Relaxed crystal structures

CdZn3Se4 (Pmn21), relaxed in r2SCAN+rVV10:
{"group": "Pmn2_1", "cell": {"a": 8.125, "b": 7.026, "c": 6.672}, "sites": [["Cd", "2a", 0, 0.1647, 0], ["Zn", "2a", 0, 0.8264, 0.4985], ["Zn", "4b", 0.2492, 0.3356, 0.4969], ["Se", "2a", 0, 0.1613, 0.3954], ["Se", "2a", 0, 0.8125, 0.865], ["Se", "4b", 0.2377, 0.6588, 0.3636]]}
